Relaxed structures: P4/mbm Hf3Ge2(100) on R-3m MoB2(10-11)

4 cells of Hf3Ge2(100) on 5 of MoB2(10-11), with [001] along [1-10-1]; the film is strained by +4.2% and −2.9% in the plane and +0.2% along its normal. The learned potential PET-MAD placed the film on the substrate, for up to three pairs of terminations. DFT then relaxed up to 6 Å on each side of the interface, with the rest of the substrate held and the rest of the film rigid, and the same atoms of each slab alone.

The interface (100 B, 32 Ge, 48 Hf and 50 Mo atoms), relaxed in r2SCAN+rVV10:
230
Lattice="1.5047 7.0224 0 -15.0473 0 0 0 0 40.32" pbc="T T F"
B -13.539 5.652 6.8
B -10.53 5.652 6.8
B -7.52 5.652 6.8
B -4.511 5.652 6.8
B -1.501 5.652 6.8
B -12.035 5.697 7.337
B -9.025 5.697 7.337
B -6.016 5.697 7.337
B -3.006 5.697 7.337
B 0.003 5.697 7.337
B -12.04 2.556 8.238
B -9.03 2.556 8.238
B -6.021 2.556 8.238
B -3.011 2.556 8.238
B -0.002 2.556 8.238
Mo -12.037 0.267 8.286
Mo -9.028 0.267 8.286
Mo -6.018 0.267 8.286
Mo -3.009 0.267 8.286
Mo 0.001 0.267 8.286
Mo -13.54 4.213 8.557
Mo -10.531 4.213 8.557
Mo -7.521 4.213 8.557
Mo -4.512 4.213 8.557
Mo -1.502 4.213 8.557
B -13.545 1.944 8.747
B -10.535 1.944 8.747
B -7.526 1.944 8.747
B -4.516 1.944 8.747
B -1.507 1.944 8.747
B -12.038 5.864 9.203
B -9.028 5.864 9.203
B -6.019 5.864 9.203
B -3.01 5.864 9.203
B 0 5.864 9.203
B -13.542 5.92 10.078
B -10.533 5.92 10.078
B -7.523 5.92 10.078
B -4.514 5.92 10.078
B -1.504 5.92 10.078
B -13.543 2.792 10.486
B -10.534 2.792 10.486
B -7.525 2.792 10.486
B -4.515 2.792 10.486
B -1.506 2.792 10.486
Mo -13.543 0.597 10.775
Mo -10.534 0.597 10.775
Mo -7.524 0.597 10.775
Mo -4.515 0.597 10.775
Mo -1.505 0.597 10.775
Mo -12.036 4.485 11.119
Mo -9.027 4.485 11.119
Mo -6.017 4.485 11.119
Mo -3.008 4.485 11.119
Mo 0.002 4.485 11.119
B -12.039 2.276 11.407
B -9.03 2.276 11.407
B -6.02 2.276 11.407
B -3.011 2.276 11.407
B -0.001 2.276 11.407
B -13.543 6.18 11.805
B -10.534 6.18 11.805
B -7.524 6.18 11.805
B -4.515 6.18 11.805
B -1.505 6.18 11.805
B -12.038 6.245 12.668
B -9.028 6.245 12.668
B -6.019 6.245 12.668
B -3.009 6.245 12.668
B 0 6.245 12.668
B -12.038 3.122 13.057
B -9.028 3.122 13.057
B -6.019 3.122 13.057
B -3.01 3.122 13.057
B 0 3.122 13.057
Mo -12.038 0.926 13.331
Mo -9.028 0.926 13.331
Mo -6.019 0.926 13.331
Mo -3.009 0.926 13.331
Mo 0 0.926 13.331
Mo -13.543 4.807 13.723
Mo -10.533 4.807 13.723
Mo -7.524 4.807 13.723
Mo -4.514 4.807 13.723
Mo -1.505 4.807 13.723
B -13.543 2.611 13.996
B -10.533 2.611 13.996
B -7.524 2.611 13.996
B -4.514 2.611 13.996
B -1.505 2.611 13.996
B -12.037 6.515 14.379
B -9.02 6.518 14.392
B -6.015 6.515 14.408
B -3.022 6.511 14.401
B -0.005 6.513 14.384
B -13.545 6.588 15.248
B -10.525 6.583 15.252
B -7.518 6.585 15.283
B -4.518 6.574 15.303
B -1.515 6.581 15.262
B -13.538 3.444 15.613
B -1.504 3.441 15.633
B -10.524 3.455 15.626
B -7.521 3.441 15.655
B -4.529 3.436 15.65
Mo -13.549 1.249 15.895
Mo -10.523 1.248 15.931
Mo -1.485 1.239 15.916
Mo -7.496 1.239 15.975
Mo -4.522 1.23 15.959
Mo -6.03 5.149 16.328
Mo -3.033 5.13 16.312
Mo 0.014 5.14 16.263
Mo -12.065 5.158 16.253
Mo -9.041 5.153 16.313
B 0.015 2.923 16.527
B -12.037 2.955 16.522
B -9.038 2.949 16.578
B -6.029 2.922 16.616
B -3.021 2.918 16.556
B -13.553 6.837 16.998
B -10.538 6.833 16.981
B -7.521 6.848 17.039
B -1.497 6.807 16.986
B -4.511 6.798 17.099
B -12.065 6.94 17.884
B 0.024 6.93 17.943
B -6.018 6.911 18.002
B -2.996 6.89 18.012
B -9.039 6.973 17.977
B -12.064 3.796 18.187
B -9.046 3.814 18.182
B -3.015 3.785 18.19
B 0.098 3.782 18.186
Mo -12.137 1.6 18.329
B -6.063 3.775 18.266
Mo -2.952 1.522 18.386
Mo -6.01 1.543 18.547
Mo -8.947 1.621 18.457
Mo 0.061 1.573 18.527
Mo -1.441 5.336 18.676
B -1.38 3.199 18.802
Mo -13.549 5.462 18.798
Mo -10.631 5.489 18.781
Mo -7.558 5.458 18.812
B -13.511 3.236 19.036
B -10.637 3.163 19.004
B -4.562 3.198 18.987
Mo -4.532 5.407 19.014
B -7.548 3.225 19.143
Hf -10.547 0.801 20.4
Hf -2.123 6.855 20.547
Hf -2.774 3.131 20.564
Hf -9.368 4.211 20.586
Ge -13.241 1.739 20.886
Hf 0.168 4.054 21.1
Ge -12.341 5.316 21.076
Ge -6.14 0.061 21.167
Hf -0.67 0.499 21.228
Ge -5.294 3.66 21.21
Hf -7.643 2.204 21.558
Hf -6.955 5.816 21.571
Hf -11.376 3.136 22.643
Hf -10.58 6.612 22.639
Hf -4.228 1.484 22.784
Hf -3.44 5.022 22.757
Ge -1.569 2.67 22.888
Ge -0.855 6.128 22.878
Ge -9.583 0.877 22.972
Ge -8.765 4.351 23.113
Hf -14.06 2.008 23.788
Hf -13.312 5.504 23.788
Hf -6.947 0.268 23.905
Hf -6.16 3.756 23.901
Ge -11.482 1.376 24.798
Ge -3.532 3.162 24.842
Ge -10.73 4.883 24.817
Ge -2.784 6.667 24.855
Hf -1.766 0.856 25.047
Hf -8.978 2.581 25.141
Hf -1.022 4.374 25.068
Hf -8.224 6.12 25.14
Hf -5.382 1.733 26.251
Hf -12.529 3.489 26.251
Hf -4.629 5.244 26.251
Hf -11.777 7 26.251
Ge -7.881 0.505 26.493
Ge 0.019 2.261 26.493
Ge -7.128 4.016 26.493
Ge 0.771 5.772 26.493
Hf -10.497 1.131 27.444
Hf -2.597 2.887 27.444
Hf -9.745 4.642 27.444
Hf -1.845 6.398 27.444
Ge -5.97 0.011 28.394
Ge -13.118 1.767 28.394
Ge -5.218 3.522 28.394
Ge -12.366 5.278 28.394
Hf -0.573 0.539 28.635
Hf -7.72 2.295 28.635
Hf 0.18 4.051 28.635
Hf -6.968 5.806 28.635
Hf -4.142 1.42 29.845
Hf -11.289 3.176 29.845
Hf -3.389 4.931 29.845
Hf -10.537 6.687 29.845
Ge -9.55 0.884 30.061
Ge -1.65 2.639 30.061
Ge -8.797 4.395 30.061
Ge -0.897 6.15 30.061
Hf -6.931 0.258 30.943
Hf -14.078 2.014 30.943
Hf -6.178 3.77 30.943
Hf -13.326 5.525 30.943
Ge -11.45 1.395 32.055
Ge -3.55 3.151 32.055
Ge -10.698 4.907 32.055
Ge -2.798 6.662 32.055
Hf -1.746 0.821 32.189
Hf -8.894 2.576 32.189
Hf -0.994 4.332 32.189
Hf -8.142 6.088 32.189
Hf -13.468 0.032 33.187
Hf -5.568 1.788 33.187
Hf -12.716 3.544 33.187
Hf -4.816 5.299 33.187
Ge -7.831 0.469 33.583
Ge 0.069 2.224 33.583
Ge -7.079 3.98 33.583
Ge 0.821 5.736 33.583

The strained slab of P4/mbm Hf3Ge2(100) alone (32 Ge and 48 Hf atoms), relaxed in r2SCAN+rVV10:
80
Lattice="1.5047 7.0224 0 -15.0473 0 0 0 0 26.88" pbc="T T F"
Hf -10.584 0.991 6.886
Hf -2.681 2.762 6.886
Hf -9.828 4.522 6.886
Hf -1.931 6.262 6.886
Ge -13.252 1.686 7.603
Ge -5.352 3.442 7.604
Ge -12.499 5.199 7.604
Ge -4.599 6.955 7.603
Hf -0.648 0.438 7.91
Hf -7.796 2.193 7.91
Hf 0.106 3.947 7.908
Hf -7.041 5.704 7.908
Hf -4.243 1.315 9.056
Hf -11.39 3.071 9.055
Hf -3.492 4.827 9.057
Hf -10.639 6.582 9.059
Ge -9.624 0.783 9.359
Ge -1.724 2.54 9.359
Ge -8.871 4.296 9.359
Ge -0.972 6.05 9.359
Hf -6.997 0.163 10.29
Hf -14.145 1.919 10.29
Hf -6.245 3.673 10.29
Hf -13.393 5.429 10.29
Ge -11.525 1.284 11.23
Ge -3.625 3.038 11.23
Ge -10.773 4.794 11.23
Ge -2.873 6.55 11.23
Hf -1.849 0.742 11.492
Hf -8.997 2.498 11.492
Hf -1.097 4.254 11.492
Hf -8.245 6.009 11.493
Hf -5.443 1.629 12.663
Hf -12.59 3.385 12.663
Hf -4.691 5.14 12.663
Hf -11.838 6.896 12.663
Ge -7.942 0.401 12.905
Ge -0.042 2.157 12.905
Ge -7.189 3.913 12.905
Ge 0.71 5.668 12.905
Hf -10.558 1.027 13.856
Hf -2.659 2.783 13.856
Hf -9.806 4.538 13.856
Hf -1.906 6.294 13.856
Ge -13.179 1.663 14.806
Ge -5.279 3.419 14.806
Ge -12.427 5.174 14.806
Ge -4.527 6.93 14.806
Hf -0.634 0.436 15.047
Hf -7.782 2.191 15.047
Hf 0.118 3.947 15.047
Hf -7.029 5.703 15.047
Hf -4.203 1.317 16.257
Hf -11.35 3.072 16.257
Hf -3.45 4.828 16.257
Hf -10.598 6.583 16.257
Ge -9.611 0.78 16.473
Ge -1.711 2.536 16.473
Ge -8.858 4.291 16.473
Ge -0.959 6.047 16.473
Hf -6.992 0.155 17.355
Hf -14.139 1.91 17.355
Hf -6.239 3.666 17.355
Hf -13.387 5.422 17.355
Ge -11.511 1.292 18.467
Ge -3.611 3.047 18.467
Ge -10.759 4.803 18.467
Ge -2.859 6.559 18.467
Hf -1.808 0.717 18.601
Hf -8.955 2.473 18.601
Hf -1.055 4.228 18.601
Hf -8.203 5.984 18.601
Hf -5.629 1.684 19.599
Hf -12.777 3.44 19.599
Hf -4.877 5.196 19.599
Hf -12.024 6.951 19.599
Ge -7.892 0.365 19.995
Ge 0.008 2.121 19.995
Ge -7.14 3.876 19.995
Ge 0.76 5.632 19.995

The interface (100 B, 32 Ge, 48 Hf and 50 Mo atoms), relaxed in r2SCAN+rVV10:
230
Lattice="1.5047 7.0224 0 -15.0473 0 0 0 0 40.32" pbc="T T F"
B -13.544 2.215 7.213
B -10.534 2.215 7.213
B -7.525 2.215 7.213
B -4.515 2.215 7.213
B -1.506 2.215 7.213
Mo -12.038 7.009 7.327
Mo -9.029 7.009 7.327
Mo -6.019 7.009 7.327
Mo -3.01 7.009 7.327
Mo -0.001 7.009 7.327
Mo -12.037 3.808 7.633
Mo -9.027 3.808 7.633
Mo -6.018 3.808 7.633
Mo -3.008 3.808 7.633
Mo 0.001 3.808 7.633
B -12.04 1.607 7.658
B -9.03 1.607 7.658
B -6.021 1.607 7.658
B -3.011 1.607 7.658
B -0.002 1.607 7.658
B -13.541 5.48 8.006
B -10.532 5.48 8.006
B -7.522 5.48 8.006
B -4.513 5.48 8.006
B -1.503 5.48 8.006
B -12.037 5.583 9.013
B -9.028 5.583 9.013
B -6.018 5.583 9.013
B -3.009 5.583 9.013
B 0 5.583 9.013
B -12.039 2.493 9.496
B -9.03 2.493 9.496
B -6.02 2.493 9.496
B -3.011 2.493 9.496
B -0.001 2.493 9.496
Mo -12.038 0.265 9.733
Mo -9.029 0.265 9.733
Mo -6.019 0.265 9.733
Mo -3.01 0.265 9.733
Mo 0 0.265 9.733
Mo -13.542 4.149 10.111
Mo -10.533 4.149 10.111
Mo -7.523 4.149 10.111
Mo -4.514 4.149 10.111
Mo -1.504 4.149 10.111
B -13.543 1.947 10.397
B -10.534 1.947 10.397
B -7.524 1.947 10.397
B -4.515 1.947 10.397
B -1.506 1.947 10.397
B -12.038 5.853 10.754
B -9.029 5.853 10.754
B -6.019 5.853 10.754
B -3.01 5.853 10.754
B 0 5.853 10.754
B -13.543 5.918 11.633
B -10.534 5.918 11.633
B -7.524 5.918 11.633
B -4.515 5.918 11.633
B -1.505 5.918 11.633
B -13.543 2.8 12.035
B -10.533 2.8 12.035
B -7.524 2.8 12.035
B -4.514 2.8 12.035
B -1.505 2.8 12.035
Mo -13.543 0.604 12.309
Mo -10.533 0.604 12.309
Mo -7.524 0.604 12.309
Mo -4.514 0.604 12.309
Mo -1.505 0.604 12.309
Mo -12.038 4.484 12.701
Mo -9.028 4.484 12.701
Mo -6.019 4.484 12.701
Mo -3.01 4.484 12.701
Mo 0 4.484 12.701
B -12.038 2.288 12.974
B -9.028 2.288 12.974
B -6.019 2.288 12.974
B -3.01 2.288 12.974
B 0 2.288 12.974
B -13.543 6.188 13.364
B -10.533 6.188 13.364
B -7.524 6.188 13.364
B -4.514 6.188 13.364
B -1.505 6.188 13.364
B -12.039 6.268 14.231
B -9.023 6.265 14.22
B -6.017 6.267 14.235
B -3.013 6.262 14.232
B -0.002 6.261 14.23
B -12.048 3.133 14.617
B -9.021 3.135 14.616
B -6.002 3.133 14.618
B -3.014 3.128 14.64
B -0.006 3.126 14.641
Mo -12.038 0.933 14.902
Mo -9.009 0.938 14.916
Mo -6.015 0.939 14.925
Mo -3.005 0.929 14.937
Mo 0.013 0.934 14.933
Mo -13.541 4.814 15.272
Mo -10.543 4.825 15.253
Mo -7.513 4.829 15.266
Mo -4.542 4.817 15.285
Mo -1.532 4.8 15.296
B -10.541 2.625 15.53
B -7.508 2.624 15.519
B -13.54 2.615 15.571
B -4.522 2.619 15.578
B -1.515 2.597 15.591
B -9.013 6.53 15.92
B -3.034 6.533 15.942
B 0.015 6.499 15.944
B -12.023 6.501 15.966
B -6.034 6.518 15.976
B -13.521 6.564 16.845
B -10.504 6.615 16.811
B -1.503 6.578 16.806
B -7.531 6.607 16.876
B -4.549 6.624 16.855
B -10.56 3.456 17.202
B -7.471 3.469 17.179
B -13.512 3.438 17.284
B -1.549 3.423 17.299
B -4.516 3.452 17.273
Mo -10.492 1.261 17.393
Mo -13.559 1.229 17.518
Mo -4.507 1.245 17.517
Mo -1.472 1.199 17.487
Mo -7.53 1.262 17.494
Mo -9.021 5.093 17.656
Mo -3.092 5.149 17.72
Mo 0.036 5.09 17.72
B -8.977 2.95 17.788
Mo -11.933 5.149 17.849
Mo -6.058 5.152 17.857
B -0.005 2.911 18.005
B -6.044 2.944 18.066
B -12.087 2.92 18.208
B -3.055 2.905 18.285
B -1.462 6.614 18.55
B -11.968 0.013 18.569
B -13.521 6.647 18.642
B -7.625 6.912 18.729
B -4.518 6.85 18.65
B -2.95 6.743 19.326
B -11.945 6.79 19.372
B -7.544 0.061 19.502
B -10.485 0.772 19.546
B 0.017 6.482 19.511
Hf -10.2 3.061 19.782
Hf -1.807 4.454 19.937
Hf -2.867 1.224 20.147
Hf -9.485 5.738 20.188
Hf -4.87 3.351 20.294
Ge -7.391 2.099 20.581
Hf -12.62 1.474 20.748
Ge -6.674 5.335 20.721
Ge 0.506 3.552 20.924
Ge -0.264 0.496 21.002
Hf -12.352 5.124 21.068
Hf -4.265 6.772 21.156
Hf -9.268 0.648 22.099
Hf -8.439 4.083 22.354
Ge -3.181 4.606 22.417
Hf -0.515 5.896 22.354
Ge -3.966 1.333 22.543
Hf -1.399 2.446 22.479
Ge -11.05 2.98 22.456
Ge -10.357 6.454 22.59
Hf -6.543 1.828 23.443
Hf -14.414 0.061 23.536
Hf -13.639 3.554 23.527
Hf -5.756 5.285 23.461
Ge -9.146 2.394 24.41
Ge -8.366 5.97 24.393
Ge -2.03 0.666 24.483
Ge -1.246 4.239 24.483
Hf -3.039 6.49 24.621
Hf -11.647 1.22 24.677
Hf -3.745 2.993 24.717
Hf -10.876 4.708 24.692
Hf -8.065 0.336 25.862
Hf -0.165 2.092 25.862
Hf -7.313 3.848 25.862
Hf 0.587 5.603 25.862
Ge -5.566 1.564 26.104
Ge -12.714 3.32 26.104
Ge -4.814 5.075 26.104
Ge -11.961 6.831 26.104
Hf -2.95 0.938 27.054
Hf -10.097 2.694 27.054
Hf -2.197 4.449 27.054
Hf -9.345 6.205 27.054
Ge -0.329 0.302 28.004
Ge -7.477 2.058 28.004
Ge 0.423 3.814 28.004
Ge -6.724 5.569 28.004
Hf -12.874 1.53 28.246
Hf -4.974 3.285 28.246
Hf -12.122 5.041 28.246
Hf -4.222 6.797 28.246
Hf -9.305 0.649 29.456
Hf -1.405 2.405 29.456
Hf -8.553 4.16 29.456
Hf -0.653 5.916 29.456
Ge -3.897 1.186 29.671
Ge -11.045 2.941 29.671
Ge -3.145 4.697 29.671
Ge -10.293 6.452 29.671
Hf -14.416 0.055 30.554
Hf -6.516 1.811 30.554
Hf -13.664 3.566 30.554
Hf -5.764 5.322 30.554
Ge -1.997 0.674 31.666
Ge -9.144 2.429 31.666
Ge -1.244 4.185 31.666
Ge -8.392 5.941 31.666
Hf -11.7 1.248 31.799
Hf -3.801 3.004 31.799
Hf -10.948 4.76 31.799
Hf -3.048 6.515 31.799
Hf -7.879 0.281 32.797
Hf 0.021 2.037 32.797
Hf -7.127 3.792 32.797
Hf 0.773 5.548 32.797
Ge -5.616 1.601 33.194
Ge -12.764 3.356 33.194
Ge -4.864 5.112 33.194
Ge -12.011 6.867 33.194

The interface (100 B, 32 Ge, 48 Hf and 50 Mo atoms), relaxed in r2SCAN+rVV10:
230
Lattice="1.5047 7.0224 0 -15.0473 0 0 0 0 40.32" pbc="T T F"
B -12.037 5.699 7.036
B -9.027 5.699 7.036
B -6.018 5.699 7.036
B -3.008 5.699 7.036
B 0.001 5.699 7.036
B -12.039 2.522 7.685
B -9.029 2.522 7.685
B -6.02 2.522 7.685
B -3.01 2.522 7.685
B -0.001 2.522 7.685
Mo -12.039 0.186 7.756
Mo -9.029 0.186 7.756
Mo -6.02 0.186 7.756
Mo -3.01 0.186 7.756
Mo -0.001 0.186 7.756
Mo -13.54 4.218 8.006
Mo -10.531 4.218 8.006
Mo -7.522 4.218 8.006
Mo -4.512 4.218 8.006
Mo -1.503 4.218 8.006
B -13.544 1.92 8.171
B -10.534 1.92 8.171
B -7.525 1.92 8.171
B -4.516 1.92 8.171
B -1.506 1.92 8.171
B -12.038 5.837 8.735
B -9.028 5.837 8.735
B -6.019 5.837 8.735
B -3.009 5.837 8.735
B 0 5.837 8.735
B -13.542 5.902 9.58
B -10.533 5.902 9.58
B -7.524 5.902 9.58
B -4.514 5.902 9.58
B -1.504 5.902 9.58
B -13.544 2.794 9.925
B -10.534 2.794 9.925
B -7.525 2.794 9.925
B -4.515 2.794 9.925
B -1.506 2.794 9.925
Mo -13.543 0.594 10.238
Mo -10.533 0.594 10.238
Mo -7.524 0.594 10.238
Mo -4.514 0.594 10.238
Mo -1.505 0.594 10.238
Mo -12.037 4.478 10.608
Mo -9.027 4.478 10.608
Mo -6.018 4.478 10.608
Mo -3.008 4.478 10.608
Mo 0.001 4.478 10.608
B -12.039 2.275 10.869
B -9.03 2.275 10.869
B -6.02 2.275 10.869
B -3.011 2.275 10.869
B -0.001 2.275 10.869
B -13.543 6.181 11.287
B -10.534 6.181 11.287
B -7.524 6.181 11.287
B -4.514 6.181 11.287
B -1.505 6.181 11.287
B -12.038 6.245 12.145
B -9.028 6.245 12.145
B -6.019 6.245 12.145
B -3.009 6.245 12.145
B 0 6.245 12.145
B -12.038 3.122 12.534
B -9.028 3.122 12.534
B -6.019 3.122 12.534
B -3.01 3.122 12.534
B 0 3.122 12.534
Mo -12.038 0.926 12.808
Mo -9.028 0.926 12.808
Mo -6.019 0.926 12.808
Mo -3.009 0.926 12.808
Mo 0 0.926 12.808
Mo -13.543 4.807 13.199
Mo -10.533 4.807 13.199
Mo -7.524 4.807 13.199
Mo -4.514 4.807 13.199
Mo -1.505 4.807 13.199
B -13.543 2.611 13.473
B -10.533 2.611 13.473
B -7.524 2.611 13.473
B -4.514 2.611 13.473
B -1.505 2.611 13.473
B -12.038 6.51 13.862
B -9.028 6.51 13.862
B -6.019 6.51 13.862
B -3.01 6.51 13.862
B 0 6.51 13.862
B -13.54 6.588 14.73
B -10.527 6.597 14.725
B -7.517 6.598 14.741
B -4.522 6.582 14.737
B -1.507 6.581 14.717
B -4.532 3.44 15.128
B -1.508 3.448 15.119
B -13.528 3.455 15.1
B -10.524 3.465 15.115
B -7.507 3.452 15.131
Mo -4.536 1.25 15.398
Mo -1.482 1.243 15.418
Mo -13.54 1.259 15.405
Mo -10.521 1.266 15.427
Mo -7.503 1.258 15.436
Mo -12.053 5.165 15.74
Mo -6.024 5.149 15.792
Mo -3.037 5.127 15.751
Mo 0.01 5.142 15.757
Mo -9.018 5.173 15.781
B -12.042 2.944 16.036
B -3.023 2.935 16.048
B 0.021 2.933 16.014
B -6.017 2.938 16.113
B -9.014 2.962 16.051
B -1.507 6.804 16.41
B -10.516 6.877 16.443
B -13.54 6.825 16.474
B -4.545 6.801 16.495
B -7.523 6.853 16.486
B -12.048 6.924 17.344
B -3.038 6.862 17.309
B -6.016 6.937 17.439
B 0.012 6.919 17.358
B -9.014 6.98 17.434
B 0.053 3.789 17.645
B -12.039 3.808 17.69
B -8.978 3.83 17.692
B -3.041 3.726 17.765
B -6.017 3.776 17.813
Mo -3.054 1.479 17.851
Mo -12.054 1.608 17.91
Mo -8.975 1.644 17.93
Mo -6.035 1.557 18.028
Mo 0.044 1.572 18.044
Mo -1.5 5.379 18.147
Mo -10.577 5.484 18.199
B -1.42 3.244 18.316
Mo -7.508 5.508 18.284
B -10.533 3.238 18.36
Mo -13.578 5.472 18.406
Mo -4.502 5.489 18.398
B -13.52 3.272 18.492
B -4.503 3.193 18.675
B -7.499 3.266 18.713
B -4.528 0.154 19.009
B -13.494 0.075 19.074
B -1.482 0.303 19.095
B -7.69 0.12 19.238
Hf -10.164 0.53 20.066
Hf -2.35 2.499 20.234
Hf -9.266 4.246 20.193
B -10.876 6.442 20.224
Hf -1.479 6.355 20.494
Ge -12.617 1.617 20.807
Hf 0.432 3.781 20.797
Ge -4.876 3.215 20.904
Ge -4.132 6.863 20.855
Hf 0.008 0.204 21.046
Hf -7.418 1.947 20.982
Ge -12.016 4.772 21
Hf -6.494 5.501 21.151
Hf -10.816 2.827 22.497
Hf -2.97 4.647 22.517
Hf -10.196 6.382 22.495
Hf -3.744 1.171 22.581
Ge -1.139 2.317 22.648
Ge -9.093 0.537 22.662
Ge -8.312 4.059 22.708
Ge -0.31 5.773 22.742
Hf -13.599 1.716 23.58
Hf -5.72 3.479 23.603
Hf -4.98 6.959 23.599
Hf -12.841 5.182 23.662
Ge -10.989 1.07 24.604
Ge -3.083 2.853 24.622
Ge -10.22 4.57 24.605
Ge -2.327 6.336 24.62
Hf -1.314 0.547 24.848
Hf -8.474 2.279 24.843
Hf -7.714 5.796 24.844
Hf -0.577 4.038 24.86
Hf -4.909 1.419 26.016
Hf -12.057 3.175 26.016
Hf -4.157 4.93 26.016
Hf -11.304 6.686 26.016
Ge -7.408 0.191 26.257
Ge -14.556 1.947 26.257
Ge -6.656 3.703 26.257
Ge -13.803 5.458 26.257
Hf -10.024 0.817 27.208
Hf -2.125 2.573 27.208
Hf -9.272 4.328 27.208
Hf -1.372 6.084 27.208
Ge -12.645 1.453 28.158
Ge -4.745 3.209 28.158
Ge -11.893 4.964 28.158
Ge -3.993 6.72 28.158
Hf -0.1 0.226 28.399
Hf -7.248 1.981 28.399
Hf 0.652 3.737 28.399
Hf -6.495 5.493 28.399
Hf -3.669 1.107 29.609
Hf -10.816 2.862 29.609
Hf -2.917 4.618 29.609
Hf -10.064 6.373 29.609
Ge -9.077 0.57 29.825
Ge -1.177 2.325 29.825
Ge -8.325 4.081 29.825
Ge -0.425 5.837 29.825
Hf -13.605 1.7 30.708
Hf -5.706 3.456 30.708
Hf -12.853 5.212 30.708
Hf -4.953 6.967 30.708
Ge -10.978 1.082 31.82
Ge -3.078 2.837 31.82
Ge -10.225 4.593 31.82
Ge -2.325 6.349 31.82
Hf -1.274 0.507 31.953
Hf -8.421 2.263 31.953
Hf -0.522 4.018 31.953
Hf -7.669 5.774 31.953
Hf -5.095 1.474 32.951
Hf -12.243 3.23 32.951
Hf -4.343 4.986 32.951
Hf -11.491 6.741 32.951
Ge -7.358 0.155 33.347
Ge -14.506 1.91 33.347
Ge -6.606 3.666 33.347
Ge -13.753 5.422 33.347
